Relaxed crystal structures

CuSeO4 (Pnma), relaxed in r2SCAN:
{"group": "Pnma", "cell": {"a": 8.816, "b": 6.754, "c": 5.002}, "sites": [["Cu", "4a", 0, 0, 0], ["Se", "4c", 0.1848, 0.25, 0.4472], ["O", "4c", 0.1269, 0.25, 0.7559], ["O", "4c", 0.3775, 0.25, 0.42], ["O", "8d", 0.1323, 0.0439, 0.2958]]}
